Relaxed structures: Cmce BaSiN2(010) on P43212 SiO2(100)

3 cells of BaSiN2(010) on 2 of SiO2(100), with [001] along [010]; the film is strained by +2.3% and −0.7% in the plane and −0.3% along its normal. The learned potential PET-MAD placed the film on the substrate, for up to three pairs of terminations. DFT then relaxed up to 6 Å on each side of the interface, with the rest of the substrate held and the rest of the film rigid, and the same atoms of each slab alone.

The interface (48 Ba, 96 N, 120 O and 108 Si atoms), relaxed in r2SCAN+rVV10:
372
Lattice="7.5179 0 0 0 17.19 0 0 0 53.76" pbc="T T F"
O 5.425 8.326 6.951
O 5.425 16.921 6.951
O 2.884 1.712 7.175
O 2.884 10.307 7.175
O 6.811 2.144 7.36
O 6.811 10.739 7.36
O 0.409 8.173 7.531
O 0.409 16.768 7.531
Si 6.628 0.675 7.737
Si 6.628 9.27 7.737
Si 4.539 7.324 7.772
Si 4.539 15.919 7.772
O 2.97 7.532 7.871
O 2.97 16.127 7.871
O 5.07 5.899 8.15
O 5.07 14.494 8.15
Si 1.45 7.311 8.289
Si 1.45 15.906 8.289
Si 2.995 2.366 8.57
Si 2.995 10.961 8.57
O 1.241 5.816 8.743
O 1.241 14.411 8.743
O 4.224 3.443 8.78
O 4.224 12.038 8.78
O 1.683 3.193 9.127
O 1.683 11.788 9.127
O 6.755 4.186 9.158
Si 5.223 4.587 9.176
O 6.755 12.781 9.158
Si 5.223 13.181 9.176
O 6.209 0.15 9.309
O 6.209 8.745 9.309
Si 0.768 4.413 9.513
Si 0.768 13.008 9.513
O 3.239 1.221 9.785
O 3.239 9.816 9.785
O 1.117 8.314 10.401
O 1.117 16.909 10.401
O 4.828 5.206 10.608
O 4.828 13.801 10.608
Si 6.958 0.003 10.753
Si 6.958 8.598 10.753
Si 2.688 0.225 10.884
O 3.623 7.483 10.916
Si 2.688 8.82 10.884
O 3.623 16.078 10.916
O 0.91 4.816 11.068
O 0.91 13.411 11.068
O 6.284 7.283 11.438
O 6.284 15.878 11.438
Si 4.832 6.528 11.509
Si 4.832 15.123 11.509
O 6.717 1.27 11.711
O 6.717 9.866 11.711
O 2.735 0.877 12.356
O 2.735 9.472 12.356
Si 0.9 4.307 12.584
Si 0.9 12.902 12.584
O 2.212 3.421 12.879
O 2.212 12.016 12.879
Si 6.199 2.158 13.002
O 4.649 2.574 13.022
O 7.082 3.495 12.96
O 4.639 6.021 13.013
Si 6.199 10.753 13.002
O 4.649 11.169 13.022
O 7.082 12.09 12.96
O 4.639 14.616 13.013
Si 3.117 2.149 13.261
Si 3.117 10.744 13.261
O 0.942 5.644 13.467
O 0.942 14.239 13.467
O 6.575 1.347 14.339
O 6.575 9.942 14.339
Si 4.401 6.446 14.544
Si 4.401 15.041 14.544
O 2.878 1.724 14.793
Si 1.319 6.456 14.803
O 2.869 6.871 14.783
O 0.436 7.793 14.845
O 2.878 10.319 14.793
Si 1.319 15.051 14.803
O 2.869 15.466 14.783
O 0.436 16.388 14.845
O 5.306 7.718 14.927
O 5.306 16.313 14.927
Si 6.617 0.01 15.222
Si 6.617 8.605 15.222
O 4.783 5.174 15.45
O 4.783 13.769 15.45
O 1.024 5.569 16.115
O 1.024 14.164 16.115
Si 2.858 2.139 16.343
Si 2.858 10.734 16.343
O 1.547 3.026 16.638
O 1.547 11.62 16.638
O 4.195 2.951 16.719
O 4.195 11.546 16.719
O 6.638 0.425 16.772
O 6.628 3.872 16.781
Si 5.078 4.288 16.761
O 6.638 9.02 16.772
O 6.628 12.467 16.781
Si 5.078 12.883 16.761
Si 0.642 4.298 17.02
Si 0.642 12.893 17.02
O 2.817 0.802 17.226
O 2.817 9.397 17.226
O 4.701 5.1 18.098
O 4.701 13.694 18.098
Si 6.876 0 18.303
Si 6.876 8.595 18.303
O 0.89 8.17 18.542
O 0.89 16.765 18.542
O 0.88 4.723 18.552
O 3.323 7.248 18.604
Si 2.44 8.585 18.562
O 0.88 13.318 18.552
O 3.323 15.843 18.604
Si 2.44 17.18 18.562
O 5.971 7.323 18.686
O 5.971 15.918 18.686
Si 4.659 6.437 18.981
Si 4.659 15.032 18.981
O 6.494 1.272 19.208
O 6.494 9.867 19.208
O 2.605 12.052 19.739
O 1.804 2.898 19.867
O 2.885 9.483 19.886
O 2.852 0.614 19.977
Si 0.84 4.165 20.033
Si 1.151 12.718 20.026
O 4.434 2.672 20.148
O 6.822 3.709 20.24
Si 5.992 2.351 20.287
O 4.597 5.96 20.507
O 4.616 14.604 20.549
Si 2.983 2.085 20.558
Si 3.344 10.895 20.602
O 0.055 11.677 20.639
Si 6.448 10.506 20.676
O 4.946 11.097 20.738
O 1.128 13.971 21.041
O 1.297 5.097 21.251
O 6.69 9.356 21.787
O 5.151 16.806 21.832
O 6.263 1.868 21.901
Si 4.395 15.354 21.962
O 0.245 16.266 21.98
O 2.707 2.107 22.104
Si 4.711 5.855 22.095
O 2.787 11.246 22.06
Si 1.263 14.993 22.264
O 2.817 15.484 22.298
O 0.869 7.424 22.37
Si 6.562 0.052 22.517
O 5.188 4.337 22.488
Si 1.601 6.003 22.575
O 3.228 6.126 22.74
O 5.777 6.924 22.66
Si 6.947 8.126 22.845
Si 5.704 2.966 23.204
O 5.166 14.682 23.21
Si 2.897 1.799 23.669
Si 3.097 11.316 23.658
O 1.012 14.238 23.711
O 6.731 0.512 23.969
O 4.456 2.329 23.979
O 1.009 5.368 23.956
O 6.625 12.553 23.984
O 3.713 9.928 24.07
O 2.726 0.361 24.207
O 6.902 3.362 24.159
O 1.569 11.614 24.167
O 4.022 12.629 24.172
O 1.947 2.974 24.352
O 6.987 8.522 24.36
Si 5.392 13.565 24.41
Si 0.612 12.828 24.591
Si 0.744 3.982 24.809
Ba 2.83 15.289 25.443
Ba 2.115 8.56 25.583
Ba 5.622 6.229 25.741
Ba 5.531 10.591 25.729
N 5.71 14.3 25.901
Ba 5.862 0.147 26.185
N 0.647 12.912 26.31
N 0.581 4.231 26.506
Ba 3.083 2.768 26.668
N 2.966 11.068 26.842
N 3.03 5.811 26.862
Si 7.182 14.292 26.945
N 5.605 2.806 26.976
N 0.593 15.759 26.993
N 3.132 0.033 27.069
N 0.32 7.053 27.148
N 5.341 8.395 27.066
N 0.286 9.968 27.117
N 0.624 1.429 27.239
Si 1.323 11.323 27.291
Si 1.36 5.729 27.372
Si 7.245 2.842 27.457
Si 7.012 8.501 27.615
Si 1.448 17.164 27.576
Si 3.344 11.32 28.512
Si 3.416 5.672 28.593
N 6.692 13.976 28.582
Si 5.03 14.174 28.637
Si 5.207 2.874 28.688
Si 4.872 8.497 28.73
Si 3.584 17.159 28.722
N 1.649 11.591 29.019
N 4.163 12.808 28.995
N 4.248 4.231 29.131
N 1.71 5.455 29.073
N 4.458 15.682 29.113
N 6.879 3.023 29.205
N 4.442 1.388 29.269
N 4.084 7.082 29.349
N 6.575 8.546 29.325
N 4.103 9.968 29.287
N 1.91 17.087 29.322
Ba 1.828 14.245 29.679
Ba 6.56 11.31 29.789
Ba 6.762 0.015 29.915
Ba 6.593 5.739 29.893
Ba 1.782 8.543 29.872
Ba 1.922 2.834 30.008
Ba 5.603 2.817 31.858
Ba 2.846 5.7 31.858
Ba 5.603 8.547 31.858
Ba 2.846 11.431 31.858
Ba 5.603 14.277 31.858
Ba 2.846 17.16 31.858
N 0.467 1.393 32.642
N 2.95 2.823 32.561
N 0.464 4.257 32.642
N 5.498 5.698 32.56
N 0.467 7.123 32.642
N 2.95 8.553 32.561
N 0.464 9.987 32.642
N 5.498 11.428 32.56
N 0.467 12.853 32.642
N 2.95 14.283 32.561
N 0.464 15.717 32.642
N 5.498 17.157 32.56
Si 1.284 2.826 33.167
Si 7.165 5.691 33.165
Si 1.284 8.556 33.167
Si 7.165 11.421 33.165
Si 1.284 14.286 33.167
Si 7.165 17.151 33.165
Si 3.406 2.825 34.279
Si 5.042 5.691 34.279
Si 3.406 8.555 34.279
Si 5.042 11.422 34.279
Si 3.406 14.285 34.279
Si 5.042 17.151 34.279
N 4.224 1.394 34.806
N 4.225 4.259 34.803
N 4.224 7.124 34.806
N 4.225 9.989 34.803
N 4.224 12.854 34.806
N 4.225 15.719 34.803
N 1.74 2.829 34.886
N 6.709 5.687 34.883
N 1.74 8.559 34.886
N 6.709 11.417 34.883
N 1.74 14.289 34.886
N 6.709 17.147 34.883
Ba 6.605 2.835 35.587
Ba 1.843 5.675 35.588
Ba 6.605 8.565 35.587
Ba 1.843 11.405 35.588
Ba 6.605 14.295 35.587
Ba 1.843 17.135 35.588
Ba 2.846 2.836 37.528
Ba 5.603 5.682 37.527
Ba 2.846 8.566 37.528
Ba 5.603 11.412 37.527
Ba 2.846 14.296 37.528
Ba 5.603 17.142 37.527
N 5.498 2.833 38.229
N 2.95 5.688 38.231
N 5.498 8.563 38.229
N 2.95 11.418 38.231
N 5.498 14.293 38.229
N 2.95 17.148 38.231
N 0.464 1.392 38.312
N 0.467 4.258 38.311
N 0.464 7.122 38.312
N 0.467 9.988 38.311
N 0.464 12.852 38.312
N 0.467 15.718 38.311
Si 7.165 2.826 38.835
Si 1.284 5.691 38.837
Si 7.165 8.556 38.835
Si 1.284 11.421 38.837
Si 7.165 14.286 38.835
Si 1.284 17.151 38.837
Si 5.042 2.826 39.949
Si 3.406 5.69 39.949
Si 5.042 8.556 39.949
Si 3.406 11.42 39.949
Si 5.042 14.287 39.949
Si 3.406 17.15 39.949
N 4.225 1.394 40.472
N 4.224 4.259 40.475
N 4.225 7.124 40.472
N 4.224 9.989 40.475
N 4.225 12.854 40.472
N 4.224 15.719 40.475
N 6.709 2.822 40.553
N 1.74 5.694 40.555
N 6.709 8.552 40.553
N 1.74 11.424 40.555
N 6.709 14.282 40.553
N 1.74 17.154 40.555
Ba 1.843 2.81 41.257
Ba 6.605 5.7 41.256
Ba 1.843 8.54 41.257
Ba 6.605 11.43 41.256
Ba 1.843 14.27 41.257
Ba 6.605 17.16 41.256
Ba 5.588 2.827 43.196
Ba 2.871 5.685 43.197
Ba 5.588 8.557 43.196
Ba 2.871 11.415 43.197
Ba 5.588 14.287 43.196
Ba 2.871 17.145 43.197
N 0.468 1.393 43.947
N 2.942 2.822 43.906
N 5.517 5.688 43.905
N 0.468 7.123 43.947
N 2.942 8.552 43.906
N 5.517 11.418 43.905
N 0.468 12.853 43.947
N 2.942 14.282 43.906
N 5.517 17.148 43.905
N 0.472 4.257 43.951
N 0.472 9.987 43.951
N 0.472 15.717 43.951
Si 1.277 2.823 44.487
Si 7.183 5.689 44.486
Si 1.277 8.553 44.487
Si 7.183 11.419 44.486
Si 1.277 14.283 44.487
Si 7.183 17.149 44.486
Si 3.371 2.824 45.645
Si 5.088 5.69 45.645
Si 3.371 8.554 45.645
Si 5.088 11.42 45.645
Si 3.371 14.284 45.645
Si 5.088 17.15 45.645
N 4.231 1.393 46.103
N 4.228 4.259 46.099
N 4.231 7.123 46.103
N 4.228 9.989 46.099
N 4.231 12.853 46.103
N 4.228 15.719 46.099
N 1.69 2.823 46.215
N 6.769 5.69 46.213
N 1.69 8.553 46.215
N 6.769 11.42 46.213
N 1.69 14.283 46.215
N 6.769 17.15 46.213
Ba 6.487 2.825 46.882
Ba 1.978 5.691 46.89
Ba 6.487 8.555 46.882
Ba 1.978 11.421 46.89
Ba 6.487 14.285 46.882
Ba 1.978 17.151 46.89

The strained slab of Cmce BaSiN2(010) alone (48 Ba, 96 N and 48 Si atoms), relaxed in r2SCAN+rVV10:
192
Lattice="7.5179 0 0 0 17.19 0 0 0 34.56" pbc="T T F"
Ba 2.743 2.788 7.022
Ba 5.732 5.653 7.023
Ba 2.742 8.518 7.022
Ba 5.732 11.383 7.023
Ba 2.743 14.248 7.022
Ba 5.732 17.113 7.023
N 5.467 2.783 7.62
N 3.007 5.65 7.62
N 5.467 8.513 7.62
N 3.007 11.38 7.62
N 5.467 14.243 7.62
N 3.007 17.11 7.62
N 0.48 1.355 7.743
N 0.477 4.22 7.744
N 0.48 7.085 7.743
N 0.476 9.95 7.744
N 0.48 12.815 7.743
N 0.477 15.68 7.744
Si 7.142 2.786 8.193
Si 1.333 5.652 8.193
Si 7.141 8.516 8.193
Si 1.333 11.382 8.193
Si 7.142 14.246 8.193
Si 1.333 17.112 8.193
Si 5.049 2.782 9.349
Si 3.425 5.648 9.349
Si 5.049 8.512 9.349
Si 3.425 11.378 9.349
Si 5.049 14.242 9.349
Si 3.425 17.108 9.349
N 4.24 1.349 9.879
N 6.709 2.785 9.933
N 4.234 4.213 9.876
N 1.765 5.65 9.933
N 4.24 7.078 9.879
N 6.709 8.515 9.933
N 4.234 9.943 9.876
N 1.765 11.38 9.933
N 4.24 12.809 9.879
N 6.71 14.245 9.933
N 4.234 15.673 9.876
N 1.765 17.11 9.933
Ba 1.841 2.784 10.654
Ba 6.632 5.642 10.653
Ba 1.841 8.514 10.654
Ba 6.632 11.372 10.653
Ba 1.841 14.244 10.654
Ba 6.632 17.102 10.653
Ba 5.614 2.771 12.582
Ba 2.857 5.654 12.582
Ba 5.614 8.501 12.582
Ba 2.857 11.384 12.582
Ba 5.614 14.231 12.582
Ba 2.857 17.114 12.582
N 2.961 2.777 13.286
N 5.509 5.652 13.284
N 2.961 8.507 13.286
N 5.509 11.382 13.284
N 2.961 14.237 13.286
N 5.509 17.111 13.284
N 0.478 1.347 13.366
N 0.475 4.211 13.367
N 0.478 7.077 13.366
N 0.475 9.941 13.367
N 0.478 12.807 13.366
N 0.475 15.671 13.367
Si 1.295 2.779 13.892
Si 7.176 5.644 13.89
Si 1.295 8.509 13.892
Si 7.176 11.374 13.89
Si 1.295 14.239 13.892
Si 7.176 17.104 13.89
Si 3.417 2.779 15.004
Si 5.053 5.645 15.004
Si 3.417 8.509 15.004
Si 5.053 11.375 15.004
Si 3.417 14.239 15.004
Si 5.053 17.105 15.004
N 4.235 1.348 15.53
N 4.236 4.213 15.527
N 4.235 7.078 15.53
N 4.236 9.943 15.527
N 4.235 12.808 15.53
N 4.236 15.672 15.527
N 1.751 2.783 15.61
N 6.72 5.641 15.608
N 1.751 8.513 15.61
N 6.72 11.371 15.608
N 1.751 14.243 15.61
N 6.72 17.101 15.608
Ba 6.616 2.789 16.311
Ba 1.854 5.629 16.312
Ba 6.616 8.518 16.311
Ba 1.854 11.359 16.312
Ba 6.616 14.248 16.311
Ba 1.854 17.089 16.312
Ba 2.857 2.789 18.252
Ba 5.614 5.636 18.252
Ba 2.857 8.519 18.252
Ba 5.614 11.366 18.252
Ba 2.857 14.249 18.252
Ba 5.614 17.096 18.252
N 0.475 1.346 19.036
N 5.509 2.787 18.954
N 0.478 4.212 19.035
N 2.961 5.642 18.955
N 0.475 7.076 19.036
N 5.509 8.517 18.954
N 0.478 9.942 19.035
N 2.961 11.372 18.955
N 0.475 12.806 19.036
N 5.509 14.246 18.954
N 0.478 15.672 19.035
N 2.961 17.102 18.955
Si 7.176 2.779 19.559
Si 1.295 5.644 19.561
Si 7.176 8.509 19.559
Si 1.295 11.374 19.561
Si 7.176 14.239 19.559
Si 1.295 17.104 19.561
Si 5.053 2.78 20.674
Si 3.417 5.644 20.673
Si 5.053 8.51 20.674
Si 3.417 11.374 20.673
Si 5.053 14.24 20.674
Si 3.417 17.104 20.673
N 4.236 1.348 21.197
N 4.235 4.213 21.2
N 4.236 7.078 21.197
N 4.235 9.943 21.2
N 4.236 12.807 21.197
N 4.235 15.673 21.2
N 6.72 2.776 21.277
N 1.751 5.648 21.28
N 6.72 8.506 21.277
N 1.751 11.378 21.28
N 6.72 14.236 21.277
N 1.751 17.108 21.28
Ba 1.854 2.764 21.982
Ba 6.616 5.654 21.981
Ba 1.854 8.494 21.982
Ba 6.616 11.384 21.981
Ba 1.854 14.224 21.982
Ba 6.616 17.113 21.981
Ba 5.599 2.781 23.921
Ba 2.882 5.639 23.921
Ba 5.599 8.511 23.921
Ba 2.882 11.369 23.921
Ba 5.599 14.241 23.921
Ba 2.882 17.099 23.921
N 2.953 2.776 24.631
N 5.528 5.642 24.63
N 2.953 8.506 24.631
N 5.528 11.372 24.63
N 2.953 14.236 24.631
N 5.528 17.102 24.63
N 0.479 1.347 24.671
N 0.483 4.211 24.675
N 0.479 7.077 24.671
N 0.483 9.941 24.675
N 0.479 12.807 24.671
N 0.483 15.671 24.675
Si 1.288 2.777 25.212
Si 7.194 5.643 25.211
Si 1.288 8.507 25.212
Si 7.194 11.373 25.211
Si 1.288 14.237 25.212
Si 7.194 17.103 25.211
Si 3.382 2.778 26.37
Si 5.099 5.644 26.369
Si 3.382 8.508 26.37
Si 5.099 11.374 26.369
Si 3.382 14.238 26.37
Si 5.099 17.104 26.369
N 4.242 1.347 26.827
N 4.239 4.213 26.824
N 4.242 7.077 26.827
N 4.239 9.943 26.824
N 4.242 12.807 26.827
N 4.239 15.673 26.824
N 1.701 2.777 26.94
N 6.78 5.644 26.938
N 1.701 8.507 26.94
N 6.78 11.374 26.938
N 1.701 14.237 26.94
N 6.78 17.104 26.938
Ba 6.498 2.779 27.607
Ba 1.99 5.645 27.615
Ba 6.498 8.509 27.607
Ba 1.99 11.375 27.615
Ba 6.498 14.239 27.607
Ba 1.99 17.105 27.615

The interface (48 Ba, 96 N, 120 O and 108 Si atoms), relaxed in r2SCAN+rVV10:
372
Lattice="7.5179 0 0 0 17.19 0 0 0 53.76" pbc="T T F"
O 1.746 5.461 6.729
O 1.746 14.056 6.729
O 6.848 4.099 7.044
O 6.848 12.695 7.044
O 4.313 3.102 7.167
O 4.313 11.697 7.167
O 6.263 0.838 7.316
O 6.263 9.433 7.316
Si 3.008 2.274 7.557
O 1.6 2.917 7.554
Si 0.925 4.5 7.57
Si 3.008 10.869 7.557
O 1.6 11.511 7.554
Si 0.925 13.095 7.57
Si 5.441 4.102 7.694
Si 5.441 12.697 7.694
O 3.165 0.785 7.965
O 3.165 9.38 7.965
Si 6.784 0.25 8.647
Si 6.784 8.845 8.647
O 4.909 5.172 8.686
O 4.909 13.767 8.686
O 0.836 8.269 8.753
O 0.836 16.864 8.753
Si 2.357 8.466 9.137
Si 2.357 17.061 9.137
O 0.649 4.699 9.163
O 3.238 7.124 9.207
O 0.649 13.294 9.163
O 3.238 15.719 9.207
O 5.908 7.562 9.282
O 5.908 16.157 9.282
Si 4.71 6.573 9.583
Si 4.71 15.168 9.583
O 6.763 1.399 9.839
O 6.763 9.994 9.839
O 2.578 0.732 10.494
O 2.578 9.327 10.494
Si 0.804 4.277 10.706
Si 0.804 12.872 10.706
O 2.097 3.292 10.873
O 2.097 11.887 10.873
O 4.579 2.41 10.972
O 4.579 11.005 10.972
Si 6.193 2.159 11.108
O 4.678 6.044 11.1
Si 6.193 10.754 11.108
O 4.678 14.639 11.1
O 6.941 3.594 11.205
O 6.941 12.189 11.205
Si 3.033 2.043 11.327
Si 3.033 10.638 11.327
O 1.006 5.618 11.563
O 1.006 14.213 11.563
O 6.575 1.347 12.437
O 6.575 9.942 12.437
Si 4.401 6.446 12.643
Si 4.401 15.041 12.643
O 2.878 1.724 12.891
Si 1.319 6.456 12.902
O 2.869 6.871 12.882
O 0.436 7.793 12.944
O 2.878 10.319 12.891
Si 1.319 15.051 12.902
O 2.869 15.466 12.882
O 0.436 16.388 12.944
O 5.306 7.718 13.025
O 5.306 16.313 13.025
Si 6.617 0.01 13.32
Si 6.617 8.605 13.32
O 4.783 5.174 13.548
O 4.783 13.769 13.548
O 1.024 5.569 14.213
O 1.024 14.164 14.213
Si 2.858 2.139 14.441
Si 2.858 10.734 14.441
O 1.547 3.026 14.736
O 1.547 11.62 14.736
O 4.195 2.951 14.818
O 4.195 11.546 14.818
O 6.638 0.425 14.87
O 6.628 3.872 14.88
Si 5.078 4.288 14.86
O 6.638 9.02 14.87
O 6.628 12.467 14.88
Si 5.078 12.883 14.86
Si 0.642 4.298 15.118
Si 0.642 12.893 15.118
O 2.817 0.802 15.324
O 2.817 9.397 15.324
O 4.701 5.1 16.196
O 4.701 13.694 16.196
Si 6.876 0 16.402
Si 6.876 8.595 16.402
O 0.88 4.723 16.65
O 0.89 8.17 16.64
O 0.88 13.318 16.65
O 0.89 16.765 16.64
O 3.323 7.248 16.703
Si 2.44 8.585 16.661
O 3.323 15.843 16.703
Si 2.44 17.18 16.661
O 5.971 7.323 16.784
O 5.971 15.918 16.784
Si 4.659 6.437 17.079
Si 4.659 15.032 17.079
O 6.494 1.272 17.307
O 6.494 9.867 17.307
O 2.735 0.877 17.972
O 2.735 9.472 17.972
Si 0.9 4.307 18.2
Si 0.9 12.902 18.2
O 2.212 3.421 18.495
O 2.212 12.016 18.495
Si 6.199 2.158 18.619
O 4.649 2.574 18.639
O 7.082 3.495 18.577
O 4.639 6.021 18.629
Si 6.199 10.753 18.619
O 4.649 11.169 18.639
O 7.082 12.09 18.577
O 4.639 14.616 18.629
Si 3.117 2.149 18.878
Si 3.117 10.744 18.878
O 0.942 5.644 19.083
O 0.942 14.239 19.083
O 6.643 1.393 19.955
O 6.641 9.985 19.96
Si 4.348 6.526 20.159
Si 4.353 15.109 20.159
O 2.997 1.794 20.447
O 0.276 7.667 20.428
O 5.122 7.935 20.376
O 2.982 10.414 20.432
O 0.308 16.28 20.395
O 5.131 16.52 20.357
Si 1.203 6.34 20.496
O 2.782 6.753 20.517
Si 1.202 14.934 20.496
O 2.789 15.302 20.531
Si 6.551 0.004 20.725
Si 6.54 8.611 20.762
O 4.951 5.516 21.274
O 4.977 14.11 21.272
O 0.762 5.283 21.614
O 0.67 13.926 21.631
Si 2.742 2.345 21.934
Si 2.706 10.972 21.907
O 1.198 2.776 22.032
O 1.165 11.404 21.991
O 6.639 0.343 22.314
O 3.756 3.508 22.44
O 6.606 8.968 22.356
O 3.688 12.147 22.43
Si 4.944 4.601 22.612
Si 4.928 13.176 22.594
O 6.376 3.879 22.735
Si 0.495 4.103 22.706
O 6.314 12.36 22.664
Si 0.415 12.698 22.672
O 3.015 9.651 22.797
O 3.038 1.102 22.946
O 1.2 7.418 22.93
O 1.331 16.03 22.933
Si 7.382 8.219 23.547
Si 7.473 16.807 23.462
Si 2.278 8.482 23.562
Si 2.36 17.063 23.718
O 4.671 5.458 24.002
O 4.733 14.028 23.999
O 1.071 4.325 24.154
O 0.881 12.89 24.158
O 0.959 0.554 24.428
O 6.244 7.441 24.373
O 3.46 7.741 24.372
O 0.96 9.167 24.41
O 6.369 16.033 24.357
O 3.599 16.286 24.361
Si 4.762 6.849 24.883
Si 4.906 15.42 24.878
Ba 2.555 2.76 25.931
Ba 7.014 11.271 25.98
Ba 2.282 13.775 26.05
Ba 7.299 5.206 26.156
N 4.788 6.828 26.603
N 4.831 15.416 26.593
Ba 7.289 17.026 26.732
Ba 2.287 8.409 26.759
N 2.296 5.358 27.003
N 7.249 8.379 27.03
N 7.303 13.922 27.001
N 2.342 16.958 26.981
N 4.916 1.154 27.133
N 7.454 2.608 27.095
N 2.128 11.195 27.101
N 4.894 4.007 27.188
N 4.663 9.739 27.163
N 4.684 12.6 27.183
Si 3.964 5.389 27.493
Si 5.601 8.366 27.489
Si 5.635 13.971 27.487
Si 3.99 16.962 27.452
Si 5.764 2.585 27.618
Si 3.817 11.182 27.628
Si 1.896 5.467 28.72
Si 0.181 14.054 28.711
Si 1.975 16.876 28.719
Si 0.373 2.586 28.79
Si 0.094 8.287 28.754
Si 1.694 11.184 28.802
N 3.601 5.646 29.209
N 1.02 6.888 29.213
N 5.923 8.146 29.237
N 5.992 14.233 29.205
N 1.053 15.482 29.192
N 3.664 16.745 29.197
N 1.187 1.124 29.322
N 0.887 9.723 29.349
N 6.201 2.554 29.365
N 1.177 4.024 29.372
N 3.384 11.158 29.372
N 0.892 12.617 29.39
Ba 3.513 2.581 29.965
Ba 6.213 5.403 30.008
Ba 6.071 11.181 29.981
Ba 3.371 14.008 29.99
Ba 3.367 8.342 30.111
Ba 6.222 16.92 30.095
Ba 7.171 2.568 31.974
Ba 2.41 5.451 31.973
Ba 7.171 8.298 31.974
Ba 2.41 11.181 31.973
Ba 7.171 14.028 31.974
Ba 2.41 16.911 31.973
N 2.305 2.571 32.676
N 7.275 5.445 32.677
N 2.305 8.3 32.676
N 7.275 11.175 32.677
N 2.305 14.031 32.676
N 7.275 16.905 32.677
N 4.792 1.145 32.757
N 4.789 4.011 32.758
N 4.792 6.875 32.757
N 4.789 9.741 32.758
N 4.792 12.605 32.757
N 4.789 15.471 32.758
Si 3.972 2.578 33.281
Si 5.609 5.443 33.283
Si 3.972 8.307 33.281
Si 5.609 11.173 33.283
Si 3.972 14.037 33.281
Si 5.609 16.903 33.283
Si 1.849 2.577 34.395
Si 0.213 5.443 34.395
Si 1.849 8.307 34.395
Si 0.213 11.173 34.395
Si 1.849 14.037 34.395
Si 0.213 16.903 34.395
N 1.032 1.144 34.922
N 1.032 4.01 34.919
N 1.032 6.874 34.922
N 1.032 9.739 34.919
N 1.032 12.604 34.922
N 1.032 15.469 34.919
N 3.516 2.581 34.999
N 6.065 5.439 35.002
N 3.516 8.311 34.999
N 6.065 11.169 35.002
N 3.516 14.041 34.999
N 6.065 16.899 35.002
Ba 6.168 2.593 35.703
Ba 3.412 5.434 35.703
Ba 6.168 8.323 35.703
Ba 3.412 11.164 35.703
Ba 6.168 14.053 35.703
Ba 3.412 16.893 35.703
Ba 2.41 2.586 37.643
Ba 7.171 5.433 37.643
Ba 2.41 8.316 37.643
Ba 7.171 11.163 37.643
Ba 2.41 14.046 37.643
Ba 7.171 16.893 37.643
N 7.275 2.58 38.347
N 2.305 5.436 38.345
N 7.275 8.31 38.347
N 2.305 11.165 38.345
N 7.275 14.04 38.347
N 2.305 16.895 38.345
N 4.789 1.146 38.428
N 4.792 4.01 38.427
N 4.789 6.876 38.428
N 4.792 9.74 38.427
N 4.789 12.606 38.428
N 4.792 15.47 38.427
Si 5.609 2.578 38.953
Si 3.972 5.443 38.951
Si 5.609 8.308 38.953
Si 3.972 11.172 38.951
Si 5.609 14.038 38.953
Si 3.972 16.902 38.951
Si 0.213 2.578 40.065
Si 1.849 5.442 40.065
Si 0.213 8.308 40.065
Si 1.849 11.172 40.065
Si 0.213 14.038 40.065
Si 1.849 16.902 40.065
N 1.032 1.145 40.588
N 1.032 4.009 40.591
N 1.032 6.875 40.588
N 1.032 9.739 40.591
N 1.032 12.604 40.588
N 1.032 15.469 40.591
N 6.065 2.574 40.671
N 3.516 5.446 40.669
N 6.065 8.304 40.671
N 3.516 11.176 40.669
N 6.065 14.034 40.671
N 3.516 16.906 40.669
Ba 3.412 2.568 41.372
Ba 6.168 5.458 41.373
Ba 3.412 8.299 41.372
Ba 6.168 11.188 41.373
Ba 3.412 14.029 41.372
Ba 6.168 16.918 41.373
Ba 7.196 2.583 43.313
Ba 2.395 5.441 43.312
Ba 7.196 8.313 43.313
Ba 2.395 11.171 43.312
Ba 7.196 14.043 43.313
Ba 2.395 16.901 43.312
N 2.324 2.58 44.021
N 7.267 5.446 44.022
N 2.324 8.31 44.021
N 7.267 11.176 44.022
N 2.324 14.04 44.021
N 7.267 16.906 44.022
N 4.793 1.145 44.062
N 4.797 4.011 44.067
N 4.793 6.875 44.062
N 4.797 9.741 44.067
N 4.793 12.605 44.062
N 4.797 15.471 44.067
Si 3.99 2.579 44.602
Si 5.602 5.445 44.603
Si 3.99 8.309 44.602
Si 5.602 11.175 44.603
Si 3.99 14.039 44.602
Si 5.602 16.905 44.603
Si 1.895 2.578 45.761
Si 0.178 5.444 45.761
Si 1.895 8.308 45.761
Si 0.178 11.174 45.761
Si 1.895 14.038 45.761
Si 0.178 16.904 45.761
N 1.038 1.145 46.219
N 1.035 4.009 46.215
N 1.038 6.875 46.219
N 1.035 9.739 46.215
N 1.038 12.605 46.219
N 1.035 15.469 46.215
N 3.576 2.578 46.329
N 6.015 5.445 46.331
N 3.576 8.308 46.329
N 6.015 11.175 46.331
N 3.576 14.038 46.329
N 6.015 16.905 46.331
Ba 6.303 2.577 47.006
Ba 3.294 5.443 46.998
Ba 6.303 8.307 47.006
Ba 3.294 11.173 46.998
Ba 6.303 14.037 47.006
Ba 3.294 16.903 46.998
